Relaxed point defects in Zr3Si (P42/n)

Each is one defect in a periodic cell, named by the atoms that it adds and removes. Nearby atoms may have rearranged, and its site needn't be the most stable one. Unless it was free, the lattice is the bulk crystal's, which may come from another functional.

Rh in place of one Si atom (RhSi15Zr48), relaxed in r2SCAN:
64
Lattice="0 0 10.8872 11.0251 0 0 0 11.0251 0" pbc="T T T"
Zr 1.276 2.499 0.086
Zr 4.303 3.054 0.141
Si 8.729 6.016 0.196
Si 7.834 10.527 0.215
Zr 3.67 7.087 1.191
Zr 1.866 9.457 1.22
Zr 0.351 6.2 1.344
Zr 5.142 10.257 1.317
Zr 6.289 5.142 1.414
Zr 10.306 0.379 1.483
Zr 7.064 1.835 1.533
Zr 9.372 3.653 1.481
Si 6.012 7.806 2.525
Si 10.535 8.707 2.535
Zr 2.997 1.247 2.581
Zr 2.521 4.305 2.584
Rh 0.461 2.515 2.7
Si 5.03 3.208 2.922
Zr 8.582 6.744 2.873
Zr 7.969 9.789 2.885
Zr 1.563 7.347 3.921
Zr 3.944 9.182 3.908
Zr 4.761 5.886 4.049
Zr 0.797 10.613 4.045
Zr 5.89 0.784 4.128
Zr 10.672 4.746 4.106
Zr 9.181 1.551 4.273
Zr 7.35 3.938 4.29
Si 3.217 0.494 5.241
Si 2.304 5.025 5.268
Zr 6.753 7.961 5.302
Zr 9.792 8.568 5.31
Zr 1.214 2.438 5.574
Zr 4.274 3.061 5.581
Si 8.745 6 5.649
Si 7.799 10.528 5.657
Zr 3.677 7.079 6.635
Zr 1.849 9.462 6.648
Zr 5.142 10.253 6.747
Zr 0.377 6.294 6.774
Zr 10.242 0.366 6.864
Zr 6.293 5.143 6.862
Zr 7.075 1.843 6.985
Zr 9.459 3.665 6.984
Zr 3.062 1.234 8.018
Zr 2.454 4.273 8.018
Si 6.015 7.808 7.97
Si 10.536 8.738 7.977
Si 0.496 2.289 8.348
Zr 8.584 6.745 8.32
Zr 7.969 9.792 8.325
Si 5.016 3.218 8.361
Zr 1.571 7.365 9.352
Zr 3.953 9.185 9.354
Zr 4.737 5.896 9.483
Zr 0.786 10.656 9.499
Zr 5.9 0.776 9.583
Zr 10.652 4.732 9.572
Zr 9.189 1.556 9.7
Zr 7.354 3.947 9.695
Si 3.225 0.495 10.687
Si 2.313 5.034 10.68
Zr 6.754 7.971 10.745
Zr 9.809 8.577 10.766

One Zr vacancy (Si16Zr47, net moment 1.4 μB), relaxed in r2SCAN:
63
Lattice="0 0 10.8872 11.0251 0 0 0 11.0251 0" pbc="T T T"
Zr 1.253 2.413 0.146
Zr 4.274 3.072 0.144
Si 8.686 6.002 0.186
Si 7.843 10.507 0.199
Zr 3.712 7.118 1.14
Zr 1.871 9.545 1.216
Zr 5.162 10.258 1.314
Zr 10.248 0.381 1.415
Zr 6.283 5.145 1.413
Zr 7.078 1.846 1.53
Zr 9.444 3.648 1.535
Zr 2.414 4.328 2.538
Si 6.037 7.799 2.517
Si 10.528 8.779 2.549
Zr 3.056 1.244 2.579
Zr 8.654 6.739 2.845
Si 0.492 2.318 2.914
Si 4.988 3.237 2.916
Zr 7.967 9.786 2.872
Zr 1.498 7.333 3.82
Zr 3.922 9.17 3.89
Zr 4.692 5.899 4.001
Zr 0.799 10.652 4.036
Zr 5.885 0.792 4.134
Zr 10.592 4.641 4.21
Zr 9.174 1.58 4.258
Zr 7.331 3.955 4.267
Si 3.232 0.491 5.241
Si 2.264 5.031 5.214
Zr 6.734 7.958 5.287
Zr 9.8 8.575 5.303
Zr 1.23 2.446 5.596
Zr 4.26 3.074 5.581
Si 8.708 6.019 5.645
Si 7.806 10.531 5.646
Zr 3.651 7.065 6.627
Zr 1.848 9.44 6.617
Zr 0.362 6.282 6.755
Zr 5.142 10.25 6.756
Zr 10.242 0.375 6.869
Zr 6.27 5.143 6.858
Zr 7.065 1.841 6.979
Zr 9.466 3.684 6.98
Zr 3.057 1.233 8.016
Zr 2.431 4.285 8.02
Si 6.012 7.799 7.959
Si 10.539 8.728 7.979
Zr 8.581 6.736 8.32
Zr 7.985 9.777 8.318
Si 0.486 2.305 8.378
Si 5.009 3.214 8.359
Zr 1.618 7.361 9.303
Zr 3.948 9.165 9.355
Zr 4.738 5.884 9.48
Zr 0.79 10.637 9.489
Zr 5.899 0.766 9.579
Zr 9.186 1.569 9.709
Zr 7.356 3.927 9.695
Zr 10.668 4.746 9.685
Si 3.252 0.497 10.681
Si 2.29 5.017 10.685
Zr 6.754 7.975 10.739
Zr 9.87 8.501 10.794

One Si vacancy (Si15Zr48), relaxed in r2SCAN:
63
Lattice="0 0 10.8872 11.0251 0 0 0 11.0251 0" pbc="T T T"
Zr 4.275 3.063 0.141
Zr 1.247 2.476 0.156
Si 8.726 6.021 0.192
Si 7.828 10.536 0.217
Zr 3.66 7.084 1.182
Zr 1.867 9.506 1.241
Zr 0.363 6.259 1.316
Zr 5.144 10.262 1.314
Zr 6.281 5.152 1.405
Zr 10.279 0.383 1.508
Zr 7.092 1.866 1.532
Zr 9.418 3.685 1.501
Zr 2.48 4.279 2.547
Si 6.005 7.808 2.513
Si 10.531 8.72 2.526
Zr 3.047 1.254 2.572
Si 5.028 3.224 2.916
Zr 8.582 6.745 2.867
Zr 7.968 9.785 2.878
Zr 1.561 7.341 3.906
Zr 3.941 9.189 3.903
Zr 4.724 5.891 4.02
Zr 5.888 0.787 4.124
Zr 10.671 4.718 4.085
Zr 0.812 10.588 4.064
Zr 7.377 3.925 4.249
Zr 9.196 1.558 4.276
Si 3.213 0.509 5.236
Si 2.277 4.996 5.23
Zr 6.75 7.962 5.288
Zr 9.795 8.572 5.298
Zr 1.202 2.439 5.637
Zr 4.271 3.063 5.578
Si 8.757 5.995 5.632
Si 7.805 10.535 5.647
Zr 3.666 7.066 6.618
Zr 1.854 9.466 6.64
Zr 5.147 10.261 6.745
Zr 6.3 5.136 6.842
Zr 0.372 6.281 6.752
Zr 10.239 0.379 6.859
Zr 7.073 1.856 6.961
Zr 9.474 3.661 6.97
Zr 3.058 1.239 8.017
Zr 2.447 4.273 8.006
Si 6.012 7.804 7.953
Si 10.536 8.744 7.971
Zr 8.584 6.748 8.305
Zr 7.967 9.794 8.317
Si 0.498 2.288 8.392
Si 5.019 3.223 8.356
Zr 1.572 7.366 9.336
Zr 3.959 9.189 9.342
Zr 4.731 5.895 9.467
Zr 0.781 10.656 9.508
Zr 5.904 0.789 9.584
Zr 10.651 4.733 9.589
Zr 7.355 3.956 9.7
Zr 9.218 1.571 9.793
Si 3.235 0.499 10.679
Si 2.296 5.035 10.669
Zr 6.75 7.977 10.732
Zr 9.798 8.59 10.753
